Relaxed structures from a DFT study of these cases:
- a Si dangling bond (backed by three O) with added F near the interface of SiO2 on Si(001)
- a Si dangling bond (backed by three O) near the interface of SiO2 on Si(001)

They can include metastable forms and reference structures, such as a clean host or a free molecule. Learned potentials proposed many of the starting structures, and made any amorphous part.

A periodic cell (FH6O86Si166, charge -1), relaxed in r2SCAN:
259
Lattice="12.1738 0 0 0 12.1738 0 -0.3008 0.1299 29.8115" pbc="T T T"
O 0.964 8.335 0.009
O 5.971 6.082 0.11
Si 9.367 11.261 0.1
O 3.825 1.391 0.236
Si 2.462 8.955 0.407
O 10.424 10.102 0.482
Si 2.274 0.928 0.555
Si 4.48 5.562 0.635
Si 11.721 7.685 0.628
Si 7.123 10.575 0.625
Si 5.303 1.934 0.708
Si 11.913 3.915 0.735
Si 7.462 6.63 0.668
Si 9.564 3.294 0.897
O 9.879 0.314 1.012
Si 2.329 10.985 1.69
Si 3.519 7.348 1.829
Si 6.125 0.086 1.927
Si 7.206 8.6 1.932
Si 10.909 9.44 1.924
Si 1.121 2.442 1.956
Si 8.417 4.978 2.034
Si 12.102 5.878 1.982
Si 4.824 3.749 2.073
Si 9.666 1.402 2.219
Si 5.329 8.019 3.243
Si 0.518 10.423 3.168
Si 4.182 11.567 3.151
Si 2.924 3.151 3.321
Si 1.765 6.648 3.262
Si 9.042 9.102 3.332
Si 7.812 0.696 3.438
Si 6.647 4.296 3.411
Si 10.25 5.563 3.388
Si 11.586 1.79 3.452
Si 1.127 8.556 4.548
Si 3.55 1.228 4.565
Si 5.997 6.19 4.646
Si 4.757 9.812 4.634
Si 10.879 3.687 4.696
Si 2.366 4.927 4.727
Si 8.446 10.969 4.674
Si -0.045 12.117 4.726
Si 7.208 2.492 4.788
Si 9.655 7.352 4.762
Si 1.784 0.616 6.02
Si 5.336 1.843 6.023
Si 4.205 5.539 6.043
Si 11.524 7.978 6.025
Si 2.933 9.164 5.977
Si 6.599 10.376 6.017
Si 9.067 3.081 6.082
Si 0.522 4.314 6.051
Si 7.804 6.745 6.064
Si 10.264 11.564 6.051
Si 9.671 1.236 7.401
Si 1.145 2.462 7.371
Si 4.78 3.685 7.384
Si 8.432 4.912 7.418
Si -0.071 6.142 7.397
Si 3.57 7.363 7.384
Si 7.207 8.567 7.416
Si 10.88 9.763 7.424
Si 2.36 10.973 7.385
Si 5.989 12.204 7.382
Si 7.825 0.646 8.739
Si 11.496 1.864 8.747
Si 2.96 3.087 8.741
Si 6.604 4.279 8.763
Si 10.272 5.53 8.757
Si 1.756 6.733 8.754
Si 5.391 7.946 8.775
Si 9.043 9.152 8.779
Si 0.532 10.401 8.761
Si 4.176 11.581 8.75
Si -0.075 0.059 10.121
Si 3.565 1.254 10.094
Si 7.236 2.465 10.121
Si 10.899 3.698 10.112
Si 2.377 4.905 10.117
Si 5.991 6.098 10.139
Si 9.637 7.313 10.144
Si 1.125 8.557 10.097
Si 4.788 9.776 10.122
Si 8.435 11.006 10.108
Si 2.949 9.15 11.446
Si 1.748 0.67 11.481
Si 5.393 1.849 11.453
Si 9.066 3.107 11.476
Si 0.57 4.282 11.476
Si 4.175 5.496 11.527
Si 7.817 6.682 11.52
Si 11.48 7.938 11.464
Si 6.611 10.403 11.473
Si 10.258 11.635 11.463
Si 5.995 0.056 12.841
Si 9.682 1.302 12.835
Si -0.036 6.108 12.809
Si 3.536 7.357 12.849
Si 7.189 8.554 12.799
Si 10.833 9.779 12.778
Si 2.336 10.976 12.774
Si 1.189 2.487 12.896
Si 4.813 3.637 12.863
Si 8.449 4.866 12.931
Si 8.993 9.2 14.131
Si 0.501 10.353 14.097
Si 4.139 11.56 14.148
Si 7.829 0.753 14.174
Si 11.502 1.911 14.222
Si 10.362 5.515 14.197
Si 1.738 6.71 14.236
Si 5.37 7.982 14.173
Si 3.052 3.007 14.295
Si 6.588 4.215 14.299
Si 9.724 7.402 15.448
Si 8.366 11.068 15.445
Si -0.09 12.175 15.447
Si 5.972 6.161 15.489
Si 1.053 8.561 15.539
Si 10.936 3.718 15.65
Si 2.5 4.903 15.579
Si 4.768 9.783 15.563
Si 3.6 1.103 15.656
Si 7.167 2.383 15.784
Si 7.938 6.586 16.652
Si 10.272 11.464 16.732
Si 2.819 9.346 16.83
Si 6.439 10.922 16.791
Si 1.785 0.114 16.852
Si 8.915 3.556 16.924
Si 0.704 4.333 16.93
Si 11.264 8.486 16.876
Si 5.55 1.04 17.033
Si 4.293 5.555 17.001
O 8.273 5.054 17.115
O 10.733 9.977 17.233
O 2.312 10.813 17.336
O 0.399 5.778 17.608
H 4.775 4.315 17.681
H 10.021 0.169 17.902
O 7.83 7.621 17.899
O 1.147 3.351 18.147
O 3.024 8.385 18.154
O 6.867 10.135 18.172
O 1.309 0.778 18.255
O 11.419 7.897 18.383
O 9.306 3.159 18.458
Si 4.105 7.262 18.647
Si 11.713 6.384 18.838
Si 6.991 8.65 18.817
O 10.318 5.592 18.941
O 5.495 8.048 18.91
Si 1.649 2.124 19.079
Si 4.654 1.306 19.261
O 3.265 2.192 19.269
Si 9.719 4.239 19.614
O 4.305 11.97 19.793
O 3.7 6.656 20.116
O 5.702 2.025 20.243
O 0.421 6.354 20.168
O 7.742 8.74 20.222
O 0.849 2.102 20.472
O 10.931 3.658 20.47
O 8.432 4.674 20.455
H 2.095 11.037 20.617
O 6.057 5.665 20.796
O 10.546 1.102 20.872
O 8.425 11.161 21.038
O 8.125 1.379 21.101
Si 11.54 2.311 21.129
H 2.395 8.036 21.131
Si 3.449 11.357 21.059
Si 4.683 6.285 21.38
Si 6.708 1.915 21.539
Si 7.268 4.875 21.537
Si 8.033 9.694 21.514
O 4.145 10.015 21.646
Si 9.336 0.248 21.68
Si 0.524 6.964 21.66
O 1.68 8.084 21.771
O 11.288 7.634 22.045
O 6.782 3.45 22.109
O 3.416 0.304 22.225
O 4.978 7.626 22.217
F 10.493 11.325 22.171
O 3.984 5.158 22.296
O 6.651 9.719 22.355
O 9.119 8.996 22.472
O 0.813 5.695 22.621
Si 5.163 9.191 22.587
O 5.93 1.033 22.688
O 11.729 2.668 22.706
O 7.727 5.815 22.782
Si 4.407 1.094 23.225
O 3.92 2.63 23.207
O 9.951 4.594 23.204
Si 10.34 8.261 23.183
O 9.004 0.716 23.265
Si 3.877 4.181 23.58
Si 10.985 3.531 23.852
Si 8.93 5.666 23.853
O 9.697 7.062 24.09
Si 1.093 5.308 24.154
O 11.252 9.147 24.198
O 4.889 9.39 24.187
O 2.456 4.471 24.283
O 11.274 0.287 24.512
Si 9.826 0.999 24.588
O 4.267 0.42 24.708
O -0.093 4.359 24.716
O 5.041 4.5 24.673
O 10.127 2.578 24.826
O 1.189 6.667 25.015
O 1.69 12.011 24.975
O 4.785 7.036 25.156
O 8.38 5.13 25.272
Si 5.398 8.502 25.445
O 7.027 8.511 25.591
Si 0.206 12.164 25.614
Si 11.164 9.376 25.8
Si 3.084 12.282 25.763
O 9.032 0.499 25.902
Si 4.936 5.596 25.858
O 9.574 9.427 26.098
O -0.244 10.735 26.286
Si 1.111 7.375 26.458
O 2.242 8.532 26.518
O 0.316 1.304 26.605
O 11.849 8.121 26.6
Si 8.054 9.271 26.598
O 2.918 1.405 26.739
Si 7.742 5.065 26.738
O 3.669 5.22 26.771
O 6.265 5.719 26.763
O 7.448 10.759 26.818
O 3.287 11.019 26.756
O 4.801 8.981 26.881
O 7.465 3.538 27.182
Si 8.271 12.107 27.172
Si 3.308 9.489 27.258
Si 1.561 1.923 27.466
O 1.738 3.546 27.642
O 1.374 6.208 27.581
O 7.254 1.02 27.8
Si 2.462 5.006 27.808
O 8.717 5.861 27.774
O 8.146 8.465 28.003
Si 7.284 2.514 28.406
O 9.323 11.734 28.352
Si 8.726 7.157 28.775
O 1.286 1.21 28.903
O 3.02 9.385 28.855
H -0.161 4.284 29.139
H 6.025 10.487 29.201
O 5.895 2.633 29.255
O 3.145 5.173 29.278
O 10.254 7.433 29.321
O 8.559 2.801 29.356

A periodic cell (FH6O86Si166, charge -1), relaxed in r2SCAN:
259
Lattice="12.1738 0 0 0 12.1738 0 -0.3008 0.1299 29.8115" pbc="T T T"
O 0.954 8.327 0.001
O 5.97 6.063 0.12
Si 9.366 11.258 0.113
O 3.807 1.39 0.239
Si 2.455 8.947 0.375
Si 2.254 0.923 0.532
O 10.415 10.085 0.479
Si 4.479 5.54 0.635
Si 11.712 7.679 0.618
Si 7.12 10.569 0.625
Si 5.28 1.932 0.724
Si 11.901 3.907 0.729
Si 7.459 6.612 0.679
Si 9.555 3.279 0.906
O 9.889 0.282 1.06
Si 2.321 10.979 1.669
Si 3.511 7.34 1.808
Si 6.115 0.079 1.926
Si 1.108 2.433 1.948
Si 7.199 8.592 1.931
Si 10.902 9.431 1.922
Si 8.409 4.964 2.046
Si 12.092 5.871 1.974
Si 4.808 3.742 2.093
Si 9.662 1.395 2.238
Si 4.17 11.562 3.141
Si 1.758 6.647 3.249
Si 5.317 8.012 3.233
Si 0.513 10.419 3.157
Si 2.904 3.143 3.323
Si 9.033 9.098 3.331
Si 7.797 0.693 3.443
Si 6.638 4.289 3.421
Si 10.245 5.56 3.388
Si 11.582 1.79 3.46
Si 1.122 8.554 4.539
Si 3.539 1.222 4.562
Si 5.987 6.188 4.643
Si 4.746 9.807 4.625
Si 10.874 3.688 4.699
Si 2.354 4.927 4.722
Si 8.438 10.966 4.673
Si -0.048 12.111 4.722
Si 7.198 2.486 4.796
Si 9.649 7.35 4.76
Si 1.777 0.613 6.021
Si 5.323 1.839 6.024
Si 4.194 5.537 6.038
Si 11.52 7.979 6.019
Si 2.925 9.162 5.972
Si 6.589 10.373 6.011
Si 10.259 11.563 6.047
Si 9.061 3.079 6.082
Si 0.516 4.316 6.053
Si 7.796 6.744 6.059
Si 9.667 1.236 7.399
Si 1.14 2.462 7.37
Si 4.769 3.685 7.382
Si 8.424 4.912 7.413
Si 12.096 6.146 7.395
Si 3.563 7.362 7.379
Si 7.202 8.567 7.411
Si 10.877 9.764 7.42
Si 2.356 10.972 7.384
Si 5.981 12.2 7.381
Si 7.819 0.646 8.735
Si 11.491 1.866 8.746
Si 2.952 3.088 8.743
Si 10.264 5.532 8.749
Si 6.594 4.281 8.758
Si 1.75 6.736 8.75
Si 5.384 7.948 8.768
Si 9.039 9.154 8.774
Si 0.528 10.403 8.76
Si 4.17 11.581 8.752
Si -0.077 0.063 10.12
Si 3.56 1.257 10.095
Si 7.229 2.469 10.114
Si 10.893 3.704 10.107
Si 2.369 4.909 10.115
Si 5.982 6.103 10.133
Si 9.632 7.314 10.137
Si 1.122 8.558 10.095
Si 4.785 9.774 10.121
Si 8.433 11.007 10.104
Si 2.947 9.146 11.445
Si 1.744 0.673 11.484
Si 5.39 1.858 11.451
Si 9.058 3.116 11.467
Si 0.563 4.29 11.475
Si 4.168 5.504 11.524
Si 7.809 6.69 11.509
Si 11.476 7.935 11.457
Si 6.61 10.407 11.469
Si 10.256 11.636 11.46
Si 5.995 0.063 12.834
Si 9.677 1.311 12.822
Si -0.036 6.115 12.814
Si 7.188 8.559 12.796
Si 10.829 9.773 12.769
Si 2.333 10.972 12.768
Si 1.185 2.498 12.894
Si 4.81 3.651 12.859
Si 8.44 4.879 12.921
Si 3.532 7.358 12.858
Si 8.991 9.206 14.128
Si 0.5 10.33 14.085
Si 4.137 11.564 14.135
Si 7.829 0.766 14.167
Si 11.493 1.919 14.211
Si 10.349 5.531 14.187
Si 5.373 7.989 14.174
Si 3.05 3.024 14.293
Si 6.581 4.242 14.294
Si 1.738 6.707 14.255
Si 8.371 11.081 15.436
Si -0.103 12.161 15.404
Si 5.984 6.184 15.509
Si 9.725 7.416 15.454
Si 3.59 1.111 15.632
Si 10.919 3.736 15.632
Si 2.511 4.905 15.61
Si 1.06 8.559 15.564
Si 4.776 9.796 15.555
Si 7.157 2.407 15.765
Si 7.949 6.618 16.683
Si 10.282 11.457 16.721
Si 1.765 0.108 16.799
Si 2.839 9.362 16.834
Si 6.443 10.946 16.777
Si 8.9 3.578 16.907
Si 0.675 4.348 16.92
Si 11.265 8.482 16.898
Si 5.539 1.059 17.003
Si 4.311 5.59 17.033
O 8.285 5.083 17.144
O 10.738 9.977 17.254
O 2.321 10.832 17.324
O 0.416 5.81 17.59
H 4.803 4.358 17.721
H 10.04 0.177 17.884
O 7.863 7.657 17.937
O 1.21 0.77 18.174
O 1.004 3.357 18.17
O 3.083 8.434 18.177
O 6.89 10.186 18.17
O 9.28 3.136 18.434
O 11.39 7.879 18.408
Si 4.165 7.316 18.679
Si 11.74 6.371 18.849
Si 7.046 8.717 18.845
Si 1.55 2.097 19.022
O 10.383 5.518 18.964
O 5.555 8.101 18.974
Si 4.573 1.352 19.191
O 3.164 2.188 19.153
Si 9.716 4.19 19.605
O 4.302 12.023 19.782
O 3.752 6.714 20.149
O 5.523 2.188 20.192
O 0.459 6.33 20.171
O 7.843 8.897 20.223
O 0.797 1.987 20.436
O 8.436 4.668 20.432
O 10.84 3.499 20.49
H 2.143 10.967 20.584
O 7.891 1.352 20.815
O 6.097 5.697 20.826
O 10.555 0.932 20.952
Si 3.465 11.38 21.048
H 2.442 7.915 21.137
Si 11.536 2.212 21.166
O 8.814 11.148 21.269
Si 6.545 1.984 21.438
Si 4.739 6.349 21.415
Si 7.304 4.887 21.543
Si 9.093 0.538 21.568
Si 8.161 9.716 21.6
Si 0.566 6.893 21.686
O 4.238 10.105 21.677
O 1.755 7.981 21.807
O 6.793 3.449 22.077
O 11.35 7.601 22.071
O 3.336 0.353 22.184
O 5.098 7.707 22.2
O 4.016 5.247 22.342
O 6.742 9.84 22.354
O 9.176 8.882 22.506
O 5.862 1.028 22.57
O 0.799 5.602 22.627
Si 5.26 9.268 22.602
O 11.787 2.588 22.703
O 7.797 5.769 22.804
O 9.013 1.074 23.07
O 3.944 2.676 23.145
Si 4.353 1.119 23.18
O 9.961 4.438 23.241
Si 10.396 8.158 23.243
Si 3.888 4.214 23.586
Si 10.979 3.342 23.907
Si 8.99 5.546 23.887
O 9.789 6.93 24.118
Si 1.056 5.218 24.171
O 11.275 9.083 24.239
O 4.979 9.419 24.199
O 2.464 4.45 24.293
F 9.209 11.265 24.329
O 11.312 0.241 24.393
Si 9.713 0.7 24.536
O 4.252 0.437 24.653
O -0.088 4.229 24.727
O 5.056 4.496 24.68
O 10.166 2.355 24.824
O 1.698 11.991 24.926
O 1.124 6.59 25.019
O 4.843 7.04 25.134
O 8.396 5.054 25.3
Si 5.462 8.501 25.452
Si 0.197 12.164 25.539
O 7.084 8.505 25.596
Si 3.081 12.255 25.724
Si 11.193 9.362 25.839
Si 4.965 5.605 25.857
O 8.962 0.72 26.02
O 9.633 9.302 26.224
O -0.244 10.751 26.267
Si 1.141 7.335 26.448
O 0.332 1.293 26.547
O 2.319 8.451 26.454
O -0.248 8.137 26.642
Si 8.088 9.265 26.632
O 2.928 1.36 26.724
O 3.307 10.971 26.681
Si 7.751 5.024 26.764
O 3.69 5.242 26.765
O 6.289 5.713 26.765
O 7.496 10.757 26.828
O 4.843 8.964 26.884
O 7.436 3.509 27.218
Si 3.331 9.451 27.216
Si 8.255 12.141 27.205
Si 1.563 1.899 27.427
O 1.77 3.521 27.606
O 1.398 6.184 27.588
Si 2.487 4.981 27.797
O 8.719 5.839 27.79
O 7.182 0.969 27.909
O 8.085 8.448 28.043
Si 7.253 2.487 28.443
O 9.322 11.756 28.378
Si 8.71 7.144 28.784
O 2.994 9.371 28.808
O 1.277 1.206 28.876
H -0.166 4.269 29.132
H 6.019 10.481 29.204
O 5.868 2.665 29.291
O 3.164 5.128 29.273
O 10.242 7.429 29.318
O 8.537 2.775 29.384

A periodic cell (FH6O86Si166, charge -1), relaxed in r2SCAN:
259
Lattice="12.1738 0 0 0 12.1738 0 -0.3008 0.1299 29.8115" pbc="T T T"
Si 9.342 11.342 0.034
O 5.971 6.101 0.109
O 3.753 1.441 0.226
Si 2.478 8.954 0.389
O 10.388 10.15 0.376
Si 2.195 0.965 0.463
Si 4.481 5.581 0.63
Si 7.463 6.66 0.644
Si 11.728 7.706 0.597
Si 7.104 10.62 0.587
Si 5.215 1.988 0.724
Si 11.874 3.947 0.707
Si 9.522 3.314 0.897
O 9.88 0.329 1.019
Si 2.3 11.016 1.625
Si 3.507 7.358 1.83
Si 10.877 9.493 1.825
Si 6.087 0.122 1.891
Si 1.074 2.46 1.919
Si 7.188 8.638 1.897
Si 8.393 5.009 2.031
Si 12.084 5.904 1.971
Si 4.775 3.786 2.104
Si 9.644 1.423 2.216
Si 0.49 10.446 3.108
Si 4.146 11.592 3.11
Si 5.32 8.04 3.224
Si 2.868 3.166 3.313
Si 1.748 6.659 3.255
Si 9.033 9.137 3.28
Si 7.776 0.719 3.413
Si 11.562 1.814 3.442
Si 6.624 4.321 3.41
Si 10.233 5.586 3.378
Si 3.522 1.244 4.545
Si 1.099 8.582 4.513
Si 5.978 6.215 4.639
Si 4.731 9.838 4.604
Si 8.424 10.989 4.644
Si 10.858 3.709 4.689
Si 2.333 4.94 4.727
Si 9.637 7.389 4.731
Si 12.111 12.127 4.695
Si 7.187 2.51 4.778
Si 2.909 9.182 5.949
Si 1.76 0.625 6.003
Si 5.311 1.858 6.007
Si 4.183 5.553 6.03
Si 7.792 6.771 6.046
Si 11.505 8.001 6.002
Si 6.578 10.394 5.992
Si 10.245 11.58 6.026
Si 9.047 3.097 6.072
Si 0.495 4.33 6.053
Si 5.971 0.044 7.367
Si 9.655 1.25 7.387
Si 1.125 2.471 7.362
Si 4.76 3.699 7.374
Si 8.415 4.933 7.404
Si 12.078 6.166 7.386
Si 3.545 7.379 7.366
Si 7.187 8.588 7.4
Si 10.861 9.782 7.407
Si 2.34 10.985 7.371
Si 7.809 0.656 8.726
Si 11.479 1.873 8.741
Si 2.941 3.094 8.734
Si 10.254 5.545 8.748
Si 1.736 6.747 8.743
Si 4.158 11.59 8.739
Si 6.587 4.293 8.75
Si 5.371 7.959 8.759
Si 9.027 9.166 8.767
Si 0.514 10.412 8.752
Si -0.089 0.069 10.117
Si 3.548 1.261 10.089
Si 7.222 2.477 10.109
Si 10.884 3.71 10.105
Si 2.356 4.915 10.107
Si 5.972 6.111 10.129
Si 9.621 7.326 10.137
Si 1.107 8.566 10.093
Si 4.769 9.784 10.114
Si 8.422 11.016 10.1
Si 5.381 1.857 11.444
Si 2.934 9.153 11.446
Si 1.733 0.673 11.484
Si 9.051 3.115 11.469
Si 0.555 4.288 11.476
Si 4.155 5.507 11.518
Si 7.801 6.69 11.512
Si 11.466 7.939 11.463
Si 6.597 10.408 11.462
Si 10.247 11.638 11.46
Si 5.986 0.061 12.832
Si 9.67 1.309 12.829
Si -0.046 6.111 12.818
Si 7.175 8.56 12.792
Si 10.825 9.78 12.778
Si 2.318 10.974 12.778
Si 1.175 2.493 12.901
Si 4.797 3.649 12.851
Si 8.436 4.872 12.928
Si 3.519 7.358 12.856
Si 8.982 9.202 14.124
Si 0.492 10.334 14.112
Si 4.13 11.562 14.139
Si 7.82 0.756 14.169
Si 11.487 1.905 14.227
Si 10.351 5.508 14.203
Si 5.362 7.984 14.171
Si 3.046 3.018 14.295
Si 6.566 4.229 14.29
Si 1.728 6.703 14.259
Si 9.711 7.404 15.441
Si 8.364 11.07 15.442
Si -0.103 12.162 15.45
Si 5.965 6.17 15.501
Si 3.591 1.108 15.643
Si 2.505 4.899 15.61
Si 1.043 8.547 15.58
Si 4.76 9.786 15.555
Si 10.925 3.708 15.665
Si 7.139 2.394 15.766
Si 7.934 6.597 16.662
Si 10.271 11.434 16.743
Si 1.783 0.115 16.834
Si 2.827 9.351 16.845
Si 6.43 10.933 16.775
Si 8.88 3.557 16.91
Si 11.238 8.451 16.907
Si 5.53 1.042 17.031
Si 0.703 4.312 16.953
Si 4.3 5.583 17.039
O 8.285 5.071 17.14
O 10.723 9.95 17.271
O 2.319 10.824 17.337
O 0.395 5.775 17.597
H 4.792 4.347 17.721
H 10.018 0.14 17.914
O 7.835 7.637 17.913
O 1.311 0.787 18.236
O 1.115 3.364 18.219
O 3.069 8.423 18.187
O 6.868 10.167 18.169
O 9.207 3.091 18.443
O 11.324 7.818 18.409
Si 4.142 7.301 18.697
Si 7.025 8.692 18.827
Si 11.707 6.319 18.854
O 10.379 5.426 18.995
O 5.537 8.08 18.989
Si 1.643 2.108 19.096
Si 4.643 1.297 19.273
O 3.259 2.192 19.298
Si 9.685 4.109 19.628
O 4.299 11.986 19.863
O 5.737 2.01 20.229
O 0.439 6.296 20.168
O 3.724 6.703 20.168
O 7.855 8.861 20.19
O 0.847 1.993 20.493
O 10.794 3.355 20.479
O 8.425 4.611 20.475
H 2.09 11.081 20.706
O 6.082 5.692 20.8
Si 3.451 11.377 21.143
O 10.678 0.845 21.224
O 8.12 1.454 21.243
Si 11.594 2.186 21.243
H 2.344 8.058 21.17
O 8.805 11.126 21.247
Si 4.723 6.328 21.419
Si 6.633 1.968 21.587
Si 7.272 4.891 21.551
Si 8.122 9.696 21.556
Si 0.504 6.915 21.663
O 4.148 10.016 21.682
Si 9.228 0.406 21.815
O 1.584 8.109 21.756
O 11.217 7.496 22.019
O 6.726 3.487 22.136
O 5.095 7.675 22.216
O 3.455 0.291 22.331
O 6.686 9.859 22.265
O 4.034 5.209 22.352
O 9.105 8.9 22.531
O 0.851 5.675 22.635
Si 5.23 9.244 22.593
O 5.955 1.025 22.714
O 11.836 2.728 22.737
O 7.755 5.799 22.8
O 3.991 2.64 23.201
O 9.946 4.52 23.215
Si 10.337 8.133 23.211
Si 4.441 1.093 23.326
O 9.207 0.45 23.422
Si 3.906 4.183 23.608
F 0.008 0.22 23.785
Si 11.021 3.506 23.892
Si 8.933 5.582 23.893
O 11.272 9.06 24.129
Si 1.121 5.295 24.178
O 9.709 6.968 24.155
O 5.022 9.43 24.195
O 2.462 4.417 24.278
O -0.102 4.394 24.748
O 5.059 4.489 24.712
O 4.422 0.471 24.817
O 10.148 2.52 24.799
Si 9.658 0.978 24.896
O 1.285 6.655 25.016
O 4.937 7.042 25.074
O 1.906 11.983 25.076
O 8.365 5.023 25.291
Si 5.524 8.505 25.439
Si 0.244 12.17 25.389
O 7.154 8.541 25.555
O 10.73 12.276 25.639
Si 11.29 9.38 25.733
O 8.366 0.895 25.876
Si 4.983 5.635 25.853
Si 3.229 12.277 25.883
O 0.126 10.588 26.017
O 9.695 9.496 26.089
O 0.508 1.425 26.331
Si 1.177 7.388 26.454
O 2.332 8.523 26.52
O 11.896 8.089 26.554
Si 8.175 9.31 26.574
O 3.687 5.35 26.749
Si 7.739 5.011 26.771
O 6.294 5.728 26.786
O 7.478 10.759 26.818
O 3.08 1.395 26.873
O 4.896 8.893 26.884
O 3.517 11.003 26.855
O 7.407 3.495 27.218
Si 8.061 12.219 27.201
Si 3.416 9.456 27.271
Si 1.628 1.951 27.358
O 1.813 3.58 27.569
O 1.394 6.231 27.595
Si 2.497 5.038 27.787
O 8.732 5.813 27.782
O 7.009 0.979 28.021
O 8.233 8.46 27.955
O 9.24 11.921 28.298
Si 7.16 2.525 28.478
Si 8.752 7.143 28.747
O 1.222 1.276 28.808
O 3.095 9.316 28.867
H -0.182 4.305 29.113
H 5.996 10.509 29.175
O 5.788 2.787 29.309
O 3.176 5.176 29.262
O 10.28 7.401 29.296
O 8.463 2.793 29.4
O 0.679 8.467 29.797
